Relaxed structures from a DFT study of interstitial H near the interface of pseudomorphic Si0.5Ge0.5 on Si(001)

They can include metastable forms and reference structures, such as a clean host or a free molecule. Learned potentials proposed many of the starting structures, and made any amorphous part.

A periodic cell (Ge60HSi180, charge +1), relaxed in r2SCAN:
241
Lattice="12.174 0 0 0 12.174 0 0 0 33.1968" pbc="T T T"
Ge 7.909 0.596 0.7
Si 11.589 1.818 0.684
Si 3.045 3.023 0.739
Si 6.674 4.265 0.681
Ge 10.345 5.471 0.676
Ge 1.834 6.671 0.724
Si 5.466 7.964 0.697
Ge 9.117 9.162 0.71
Ge 0.628 10.311 0.709
Si 4.268 11.572 0.735
Ge 0.025 0.02 2.116
Si 3.653 1.208 2.117
Ge 7.25 2.452 2.114
Ge 10.996 3.628 2.104
Si 2.414 4.817 2.116
Ge 6.075 6.108 2.058
Ge 9.786 7.317 2.133
Si 1.229 8.497 2.128
Si 4.894 9.762 2.101
Si 8.481 10.961 2.131
Si 1.863 0.612 3.516
Si 5.446 1.79 3.519
Ge 9.127 3.041 3.522
Si 0.626 4.255 3.52
Ge 4.231 5.473 3.5
Ge 7.9 6.727 3.526
Si 11.636 7.878 3.518
Ge 3.059 9.146 3.508
Si 6.683 10.361 3.513
Ge 10.319 11.555 3.508
Ge 1.224 2.426 4.939
Ge 4.863 3.617 4.94
Si 0.022 6.061 4.884
Si 3.648 7.301 4.897
Si 7.288 8.559 4.893
Ge 10.994 9.699 4.902
Si 2.47 10.999 4.899
Si 6.082 12.17 4.899
Ge 9.726 1.21 4.986
Ge 8.497 4.871 4.961
Si 7.853 0.613 6.321
Si 6.687 4.217 6.347
Ge 10.394 5.475 6.341
Ge 1.844 6.652 6.301
Ge 5.476 7.898 6.281
Ge 9.125 9.084 6.314
Ge 0.65 10.412 6.322
Si 4.267 11.592 6.272
Si 11.576 1.813 6.367
Si 3.037 3.052 6.357
Ge 3.657 1.211 7.734
Si 7.266 2.411 7.707
Si 10.993 3.625 7.716
Si 2.463 4.845 7.737
Ge 6.085 6.049 7.743
Si 9.722 7.275 7.75
Ge 1.201 8.513 7.719
Ge 4.853 9.77 7.687
Ge 8.555 10.982 7.709
Si 0.016 0.033 7.766
Si 1.821 0.618 9.148
Si 5.487 1.857 9.128
Ge 9.131 3.014 9.066
Ge 0.63 4.237 9.146
Si 4.247 5.441 9.135
Si 7.922 6.69 9.112
Ge 6.705 10.355 9.129
Si 10.395 11.533 9.115
Ge 11.531 7.897 9.169
Ge 3.034 9.135 9.154
Ge 6.116 0.052 10.547
Ge 9.767 1.173 10.511
Si 4.838 3.635 10.513
Ge 8.521 4.869 10.505
Si 10.921 9.747 10.539
Si 2.391 10.977 10.502
Si 1.265 2.415 10.561
Si 0.037 6.072 10.551
Ge 3.661 7.256 10.566
Ge 7.317 8.492 10.552
Si 3.058 3.058 11.938
Ge 6.663 4.221 11.931
Ge 10.374 5.489 11.934
Si 5.493 7.871 11.949
Si 9.131 9.173 11.941
Ge 0.588 10.362 11.925
Ge 4.218 11.557 11.897
Si 7.972 0.583 11.951
Ge 11.607 1.805 11.96
Si 1.823 6.637 11.954
Si 3.591 1.21 13.278
Si 7.413 2.413 13.294
Ge 1.216 8.483 13.328
Ge 4.886 9.709 13.325
Si 8.576 10.969 13.341
Ge 10.957 3.654 13.397
Si 2.423 4.845 13.355
Ge 6.074 6.074 13.401
Ge 9.7 7.338 13.351
Si 12.16 12.152 13.375
Ge 5.6 1.474 14.506
Ge 1.82 0.618 14.748
Ge 6.753 10.331 14.743
Si 10.363 11.553 14.749
Si 9.109 3.055 14.782
Si 0.627 4.285 14.755
Si 4.191 5.527 14.765
Si 7.919 6.661 14.778
Ge 11.542 7.951 14.794
Ge 3.052 9.1 14.779
H 5.226 2.773 15.476
Ge 9.737 1.212 16.153
Ge 1.21 2.479 16.18
Si 8.52 4.868 16.156
Ge 0.006 6.078 16.19
Si 3.64 7.295 16.205
Ge 7.327 8.473 16.196
Si 10.945 9.786 16.183
Ge 2.433 10.956 16.2
Si 6.113 12.095 16.222
Si 4.771 3.957 16.386
Si 7.905 0.613 17.565
Si 11.555 1.837 17.577
Si 3.014 3.068 17.629
Si 6.734 4.322 17.598
Si 10.321 5.464 17.559
Si 1.834 6.711 17.587
Si 5.455 7.911 17.57
Si 9.158 9.149 17.571
Si 0.575 10.361 17.573
Si 4.271 11.574 17.577
Si 12.167 0.014 18.932
Si 3.668 1.226 18.941
Si 7.291 2.444 18.922
Si 10.94 3.657 18.933
Si 9.747 7.309 18.919
Si 1.208 8.538 18.93
Si 4.867 9.744 18.933
Si 8.517 10.963 18.931
Si 2.419 4.903 18.973
Si 6.091 6.126 18.966
Si 1.824 0.619 20.287
Si 5.481 1.842 20.303
Si 9.118 3.049 20.291
Si 0.586 4.272 20.305
Si 4.263 5.49 20.314
Si 7.928 6.723 20.304
Si 11.564 7.914 20.292
Si 3.035 9.145 20.29
Si 6.695 10.352 20.293
Si 10.341 11.579 20.292
Si 10.951 9.746 21.646
Si 6.088 0.006 21.652
Si 9.73 1.226 21.654
Si 1.214 2.442 21.651
Si 4.87 3.663 21.666
Si 8.518 4.88 21.651
Si 12.167 6.098 21.664
Si 3.649 7.323 21.658
Si 7.307 8.538 21.665
Si 2.432 10.969 21.652
Si 7.91 0.614 23.016
Si 11.56 1.834 23.01
Si 3.038 3.052 23.014
Si 6.698 4.272 23.018
Si 10.341 5.485 23.017
Si 1.824 6.705 23.016
Si 5.477 7.924 23.016
Si 9.133 9.143 23.019
Si 0.603 10.357 23.007
Si 4.259 11.576 23.01
Si 12.168 0.007 24.37
Si 3.65 1.226 24.37
Si 7.305 2.442 24.373
Si 10.955 3.659 24.373
Si 2.433 4.878 24.373
Si 6.085 6.097 24.375
Si 9.736 7.312 24.376
Si 1.212 8.533 24.371
Si 4.868 9.75 24.371
Si 8.521 10.965 24.378
Si 1.823 0.618 25.727
Si 5.477 1.833 25.729
Si 9.131 3.047 25.733
Si 0.607 4.271 25.732
Si 4.259 5.483 25.731
Si 7.912 6.701 25.735
Si 11.563 7.921 25.734
Si 3.041 9.139 25.727
Si 6.693 10.353 25.732
Si 10.346 11.573 25.735
Si 6.085 0.006 27.088
Si 9.739 1.223 27.097
Si 1.218 2.444 27.089
Si 4.871 3.656 27.09
Si 8.521 4.872 27.093
Si 12.172 6.095 27.094
Si 3.647 7.31 27.085
Si 7.301 8.527 27.092
Si 10.953 9.746 27.094
Si 2.433 10.965 27.084
Si 7.908 0.612 28.449
Si 3.045 3.05 28.448
Si 5.473 7.911 28.443
Si 0.611 10.357 28.445
Si 4.258 11.57 28.445
Si 11.57 1.832 28.451
Si 6.696 4.259 28.452
Si 10.347 5.481 28.452
Si 1.826 6.704 28.451
Si 9.125 9.136 28.453
Si 0.012 0.007 29.809
Si 3.65 1.221 29.806
Si 7.299 2.431 29.815
Si 10.961 3.655 29.812
Si 2.44 4.877 29.808
Si 6.08 6.085 29.806
Si 9.73 7.306 29.808
Si 1.218 8.535 29.806
Si 4.867 9.738 29.796
Si 8.518 10.964 29.812
Si 1.837 0.608 31.178
Si 5.466 1.829 31.175
Si 9.132 3.038 31.165
Si 0.621 4.256 31.165
Si 4.261 5.481 31.178
Si 7.9 6.697 31.166
Si 11.562 7.92 31.154
Si 3.05 9.135 31.165
Si 6.684 10.35 31.16
Si 10.356 11.575 31.157
Si 9.767 1.222 32.526
Si 1.237 2.436 32.539
Si 4.847 3.648 32.545
Si 8.487 4.856 32.512
Si 0.007 6.092 32.494
Si 3.669 7.319 32.528
Si 7.279 8.524 32.519
Si 10.956 9.747 32.505
Si 2.473 10.959 32.536
Si 6.057 12.165 32.522

A periodic cell (Ge60HSi180, charge -1), relaxed in r2SCAN:
241
Lattice="12.174 0 0 0 12.174 0 0 0 33.1968" pbc="T T T"
Ge 7.91 0.594 0.7
Si 11.59 1.816 0.682
Si 3.046 3.021 0.738
Si 6.675 4.264 0.68
Ge 10.346 5.47 0.675
Ge 1.834 6.67 0.725
Si 5.468 7.963 0.696
Ge 9.118 9.161 0.709
Ge 0.628 10.31 0.708
Si 4.269 11.571 0.735
Ge 0.027 0.02 2.118
Si 3.654 1.206 2.118
Ge 7.251 2.451 2.114
Ge 10.996 3.624 2.103
Si 2.416 4.814 2.117
Ge 6.076 6.106 2.058
Ge 9.787 7.315 2.135
Si 1.23 8.496 2.13
Si 4.897 9.759 2.1
Si 8.483 10.959 2.132
Si 1.867 0.609 3.517
Si 5.448 1.786 3.52
Ge 9.128 3.038 3.524
Si 0.627 4.25 3.519
Ge 4.233 5.468 3.502
Ge 7.902 6.723 3.528
Si 11.638 7.875 3.519
Ge 3.064 9.142 3.508
Si 6.687 10.357 3.513
Ge 10.322 11.552 3.51
Ge 1.226 2.422 4.939
Ge 4.866 3.612 4.944
Si 0.023 6.054 4.88
Si 3.65 7.296 4.899
Si 7.291 8.555 4.895
Ge 10.998 9.694 4.902
Si 2.476 10.994 4.899
Si 6.086 12.166 4.901
Ge 9.728 1.206 4.988
Ge 8.499 4.868 4.964
Si 7.857 0.607 6.325
Ge 10.399 5.47 6.344
Ge 1.846 6.642 6.298
Ge 5.479 7.893 6.284
Ge 9.129 9.079 6.317
Ge 0.658 10.404 6.321
Si 4.273 11.587 6.274
Si 11.58 1.808 6.367
Si 3.04 3.046 6.36
Si 6.691 4.212 6.353
Ge 3.663 1.205 7.735
Si 7.271 2.405 7.711
Si 10.998 3.618 7.719
Si 2.468 4.838 7.741
Ge 6.088 6.043 7.748
Ge 1.203 8.499 7.718
Ge 4.859 9.764 7.691
Ge 8.559 10.976 7.714
Si 0.024 0.025 7.763
Si 9.725 7.27 7.755
Si 1.825 0.61 9.147
Si 5.492 1.851 9.132
Ge 9.139 3.006 9.067
Ge 0.635 4.228 9.15
Si 4.251 5.431 9.142
Si 7.927 6.685 9.116
Ge 3.035 9.12 9.149
Ge 6.708 10.353 9.136
Si 10.407 11.526 9.111
Ge 11.535 7.889 9.175
Ge 9.773 1.158 10.507
Si 4.844 3.627 10.522
Ge 8.524 4.861 10.505
Si 10.925 9.741 10.541
Si 2.393 10.962 10.49
Ge 6.117 0.047 10.559
Si 1.273 2.406 10.561
Si 0.042 6.064 10.556
Ge 3.665 7.248 10.573
Ge 7.318 8.486 10.561
Si 3.063 3.047 11.946
Ge 6.673 4.214 11.94
Ge 10.376 5.483 11.937
Si 9.135 9.172 11.947
Ge 0.593 10.357 11.924
Ge 4.208 11.547 11.896
Si 7.978 0.586 11.957
Ge 11.613 1.799 11.958
Si 1.829 6.628 11.963
Si 5.495 7.865 11.962
Si 3.616 1.195 13.272
Si 7.419 2.401 13.293
Ge 1.222 8.479 13.332
Ge 4.89 9.708 13.327
Si 8.573 10.969 13.343
Ge 10.961 3.646 13.401
Si 2.436 4.835 13.362
Ge 6.068 6.059 13.406
Ge 9.7 7.331 13.356
Si 12.172 12.15 13.377
Ge 5.619 1.466 14.473
Ge 1.834 0.629 14.742
Ge 6.752 10.334 14.749
Si 10.368 11.552 14.744
Si 9.108 3.054 14.78
Si 0.632 4.282 14.757
Si 4.193 5.52 14.781
Si 7.92 6.646 14.778
Ge 11.545 7.949 14.797
Ge 3.057 9.101 14.786
H 5.181 2.757 15.492
Ge 9.734 1.211 16.152
Ge 1.218 2.481 16.186
Si 8.514 4.858 16.16
Ge 0.006 6.076 16.194
Si 3.644 7.29 16.202
Ge 7.327 8.467 16.191
Si 10.945 9.787 16.182
Ge 2.434 10.968 16.199
Si 6.112 12.105 16.202
Si 4.758 3.971 16.422
Si 7.893 0.618 17.56
Si 11.554 1.843 17.574
Si 3.009 3.09 17.645
Si 6.723 4.332 17.603
Si 10.314 5.467 17.56
Si 1.839 6.713 17.587
Si 5.454 7.912 17.57
Si 9.155 9.149 17.569
Si 0.575 10.369 17.57
Si 4.279 11.589 17.572
Si 12.165 0.02 18.93
Si 3.661 1.233 18.934
Si 7.29 2.45 18.912
Si 10.935 3.662 18.935
Si 9.744 7.312 18.92
Si 1.205 8.541 18.926
Si 4.868 9.751 18.92
Si 8.512 10.969 18.922
Si 2.407 4.906 18.981
Si 6.092 6.128 18.961
Si 1.822 0.626 20.287
Si 5.478 1.848 20.293
Si 9.112 3.056 20.289
Si 0.574 4.286 20.315
Si 4.261 5.497 20.306
Si 7.922 6.734 20.307
Si 11.561 7.921 20.291
Si 3.037 9.151 20.282
Si 6.692 10.359 20.286
Si 10.336 11.585 20.288
Si 6.084 0.015 21.646
Si 1.206 2.449 21.65
Si 10.947 9.754 21.643
Si 2.429 10.974 21.648
Si 9.726 1.233 21.652
Si 4.865 3.669 21.662
Si 8.514 4.888 21.65
Si 12.154 6.108 21.671
Si 3.647 7.327 21.653
Si 7.306 8.55 21.666
Si 7.905 0.621 23.013
Si 11.556 1.839 23.008
Si 3.034 3.058 23.009
Si 6.692 4.278 23.015
Si 10.331 5.495 23.021
Si 1.821 6.713 23.012
Si 5.474 7.932 23.013
Si 9.129 9.153 23.019
Si 0.6 10.363 23.003
Si 4.257 11.582 23.005
Si 12.165 0.013 24.369
Si 3.646 1.231 24.365
Si 7.301 2.448 24.37
Si 10.95 3.665 24.372
Si 2.429 4.883 24.368
Si 6.081 6.103 24.371
Si 9.728 7.321 24.378
Si 1.208 8.538 24.369
Si 4.865 9.756 24.367
Si 8.518 10.974 24.378
Si 1.821 0.622 25.726
Si 5.474 1.837 25.725
Si 9.128 3.052 25.733
Si 0.604 4.276 25.73
Si 4.256 5.487 25.728
Si 7.906 6.708 25.736
Si 11.559 7.927 25.733
Si 3.038 9.144 25.724
Si 6.691 10.358 25.73
Si 10.345 11.58 25.736
Si 6.082 0.01 27.086
Si 9.738 1.229 27.095
Si 1.216 2.448 27.086
Si 4.868 3.66 27.088
Si 8.518 4.876 27.091
Si 12.169 6.099 27.091
Si 3.644 7.314 27.083
Si 7.296 8.531 27.092
Si 10.95 9.751 27.093
Si 2.431 10.969 27.083
Si 7.907 0.615 28.447
Si 11.568 1.836 28.448
Si 3.043 3.053 28.446
Si 10.345 5.484 28.449
Si 1.823 6.708 28.448
Si 5.47 7.915 28.443
Si 0.609 10.36 28.443
Si 4.256 11.573 28.443
Si 6.693 4.262 28.45
Si 9.123 9.139 28.451
Si 0.01 0.011 29.808
Si 3.649 1.224 29.805
Si 7.298 2.433 29.813
Si 10.959 3.658 29.811
Si 2.438 4.88 29.806
Si 6.077 6.087 29.805
Si 9.729 7.308 29.807
Si 1.216 8.538 29.805
Si 4.864 9.741 29.795
Si 8.516 10.966 29.81
Si 1.837 0.609 31.178
Si 5.466 1.829 31.174
Si 9.131 3.039 31.165
Si 0.62 4.258 31.165
Si 4.26 5.482 31.178
Si 7.899 6.698 31.165
Si 11.561 7.921 31.154
Si 3.048 9.137 31.166
Si 6.684 10.351 31.159
Si 10.355 11.576 31.156
Si 9.767 1.221 32.524
Si 1.237 2.436 32.538
Si 4.847 3.648 32.544
Si 8.486 4.856 32.51
Si 0.007 6.092 32.493
Si 3.669 7.32 32.528
Si 7.28 8.524 32.518
Si 10.957 9.747 32.503
Si 2.473 10.96 32.536
Si 6.057 12.165 32.522

A periodic cell (Ge60HSi180, charge -1), relaxed in r2SCAN:
241
Lattice="12.174 0 0 0 12.174 0 0 0 33.1968" pbc="T T T"
Ge 7.908 0.597 0.699
Si 11.589 1.82 0.684
Si 3.044 3.024 0.738
Si 6.673 4.267 0.68
Ge 10.344 5.474 0.675
Ge 1.833 6.672 0.725
Si 5.465 7.966 0.696
Ge 9.116 9.164 0.71
Ge 0.626 10.313 0.709
Si 4.267 11.573 0.734
Ge 0.028 0.024 2.116
Si 3.655 1.21 2.116
Ge 7.253 2.455 2.114
Ge 10.999 3.632 2.103
Si 2.417 4.819 2.117
Ge 6.076 6.111 2.059
Ge 9.787 7.319 2.135
Si 1.23 8.5 2.129
Si 4.896 9.764 2.101
Si 8.483 10.964 2.131
Si 1.868 0.617 3.516
Si 5.449 1.795 3.519
Ge 9.131 3.047 3.522
Si 0.63 4.261 3.521
Ge 4.233 5.478 3.503
Ge 7.901 6.733 3.529
Si 11.639 7.883 3.519
Ge 3.062 9.151 3.51
Si 6.686 10.366 3.513
Ge 10.322 11.56 3.508
Si 6.088 0.002 4.897
Ge 1.231 2.432 4.94
Ge 4.869 3.622 4.942
Si 0.03 6.069 4.886
Si 3.654 7.309 4.9
Si 7.293 8.567 4.895
Ge 10.999 9.705 4.903
Si 2.477 11.006 4.901
Ge 9.734 1.218 4.986
Ge 8.503 4.877 4.962
Si 7.861 0.624 6.317
Si 6.694 4.223 6.349
Ge 10.402 5.483 6.342
Ge 1.851 6.663 6.308
Ge 5.481 7.908 6.285
Ge 9.13 9.095 6.317
Ge 0.657 10.421 6.323
Si 4.276 11.601 6.273
Si 11.585 1.82 6.368
Si 3.044 3.059 6.36
Ge 3.67 1.22 7.737
Si 7.276 2.418 7.71
Si 11.003 3.632 7.716
Si 2.472 4.853 7.74
Ge 6.093 6.057 7.745
Si 9.732 7.286 7.75
Ge 1.212 8.527 7.726
Ge 4.863 9.783 7.694
Ge 8.566 10.999 7.708
Si 0.027 0.04 7.769
Si 1.834 0.625 9.15
Si 5.498 1.87 9.135
Ge 9.144 3.02 9.065
Ge 0.64 4.243 9.147
Si 4.257 5.449 9.138
Si 7.934 6.699 9.11
Ge 6.717 10.383 9.129
Si 10.405 11.547 9.118
Ge 11.54 7.906 9.172
Ge 3.043 9.158 9.166
Ge 9.771 1.181 10.52
Si 4.852 3.647 10.518
Ge 8.532 4.875 10.499
Ge 7.336 8.515 10.533
Si 10.932 9.758 10.54
Si 2.417 11.003 10.524
Ge 6.125 0.068 10.56
Si 1.28 2.42 10.559
Si 0.048 6.079 10.552
Ge 3.673 7.269 10.564
Si 3.07 3.055 11.939
Ge 6.687 4.227 11.933
Ge 10.385 5.494 11.934
Si 5.513 7.911 11.926
Si 9.14 9.19 11.941
Ge 0.602 10.37 11.925
Ge 4.231 11.607 11.937
Si 7.976 0.613 11.965
Ge 11.623 1.809 11.958
Si 1.835 6.641 11.954
Si 3.657 1.266 13.332
Si 7.39 2.417 13.324
Si 2.448 4.846 13.345
Ge 9.711 7.349 13.349
Ge 1.232 8.486 13.326
Ge 4.898 9.731 13.328
Si 8.575 10.984 13.34
Ge 10.979 3.656 13.396
Ge 6.101 6.116 13.36
Si 0 12.156 13.377
Ge 1.848 0.612 14.731
Ge 5.55 1.785 14.691
Si 0.656 4.285 14.748
Si 4.246 5.516 14.716
Si 10.366 11.56 14.745
Si 9.118 3.065 14.764
Si 7.928 6.677 14.774
Ge 11.557 7.952 14.79
Ge 3.074 9.077 14.781
Ge 6.746 10.384 14.754
Si 5.195 3.77 15.902
Ge 9.704 1.21 16.147
Si 8.562 4.881 16.145
Si 6.082 -0.001 16.188
Ge 1.148 2.44 16.168
Ge 0.031 6.076 16.183
Si 3.671 7.251 16.191
Ge 7.326 8.5 16.177
Si 10.947 9.786 16.178
Ge 2.437 10.943 16.195
H 3.98 3.335 16.86
Si 6.769 4.294 17.534
Si 7.877 0.596 17.558
Si 11.519 1.816 17.58
Si 10.351 5.467 17.557
Si 1.856 6.704 17.574
Si 5.467 7.9 17.557
Si 9.159 9.143 17.564
Si 0.576 10.35 17.571
Si 4.28 11.566 17.565
Si 2.735 2.951 17.838
Si 7.288 2.433 18.903
Si 10.938 3.65 18.93
Si 6.081 6.083 18.916
Si 9.745 7.3 18.912
Si 1.206 8.523 18.922
Si 4.863 9.729 18.919
Si 8.509 10.954 18.923
Si 12.159 12.172 18.93
Si 3.639 1.155 18.99
Si 2.39 4.914 19.003
Si 1.797 0.58 20.317
Si 5.478 1.835 20.289
Si 9.107 3.042 20.284
Si 0.564 4.267 20.321
Si 4.268 5.476 20.301
Si 7.91 6.696 20.273
Si 11.559 7.903 20.288
Si 3.033 9.133 20.282
Si 6.687 10.339 20.283
Si 10.332 11.563 20.287
Si 9.723 1.217 21.647
Si 8.507 4.87 21.642
Si 3.642 7.307 21.648
Si 7.294 8.514 21.645
Si 10.944 9.731 21.645
Si 6.079 12.171 21.64
Si 1.202 2.43 21.655
Si 4.859 3.649 21.659
Si 12.142 6.092 21.68
Si 2.415 10.935 21.674
Si 7.9 0.604 23.008
Si 11.55 1.825 23.013
Si 3.028 3.041 23.013
Si 6.688 4.261 23.011
Si 10.319 5.48 23.025
Si 1.814 6.694 23.013
Si 5.468 7.912 23.008
Si 9.12 9.124 23.008
Si 0.586 10.334 23.024
Si 4.252 11.564 23.008
Si 3.642 1.215 24.367
Si 7.296 2.432 24.368
Si 10.942 3.651 24.372
Si 2.423 4.867 24.368
Si 6.075 6.086 24.371
Si 9.718 7.304 24.38
Si 1.2 8.511 24.376
Si 4.862 9.738 24.366
Si 8.511 10.952 24.367
Si 12.159 12.17 24.369
Si 1.815 0.609 25.723
Si 5.469 1.825 25.726
Si 9.12 3.039 25.732
Si 0.597 4.263 25.727
Si 4.25 5.475 25.727
Si 7.897 6.695 25.738
Si 11.551 7.906 25.735
Si 3.034 9.13 25.722
Si 6.687 10.344 25.729
Si 10.335 11.561 25.729
Si 9.73 1.213 27.093
Si 1.21 2.437 27.086
Si 4.863 3.649 27.087
Si 8.512 4.864 27.092
Si 12.163 6.084 27.097
Si 3.64 7.303 27.083
Si 7.291 8.52 27.093
Si 10.946 9.737 27.092
Si 2.427 10.958 27.081
Si 6.079 12.172 27.084
Si 7.901 0.606 28.447
Si 11.562 1.825 28.447
Si 3.037 3.045 28.446
Si 1.819 6.699 28.45
Si 5.464 7.907 28.444
Si 0.605 10.352 28.443
Si 4.252 11.565 28.442
Si 6.687 4.254 28.451
Si 10.338 5.473 28.452
Si 9.118 9.13 28.452
Si 0.007 0.003 29.806
Si 3.646 1.217 29.803
Si 7.294 2.427 29.814
Si 10.954 3.648 29.81
Si 2.435 4.873 29.806
Si 6.074 6.081 29.806
Si 9.725 7.301 29.807
Si 1.214 8.531 29.804
Si 4.861 9.735 29.796
Si 8.513 10.96 29.81
Si 1.834 0.606 31.176
Si 5.462 1.827 31.174
Si 9.127 3.035 31.166
Si 0.616 4.254 31.163
Si 4.257 5.479 31.178
Si 7.895 6.695 31.166
Si 11.558 7.918 31.153
Si 3.045 9.134 31.165
Si 6.68 10.348 31.16
Si 10.352 11.572 31.156
Si 9.766 1.22 32.526
Si 1.236 2.436 32.538
Si 4.846 3.647 32.544
Si 8.485 4.854 32.511
Si 0.006 6.091 32.493
Si 3.667 7.319 32.528
Si 7.277 8.523 32.519
Si 10.955 9.746 32.504
Si 2.471 10.959 32.536
Si 6.055 12.164 32.521
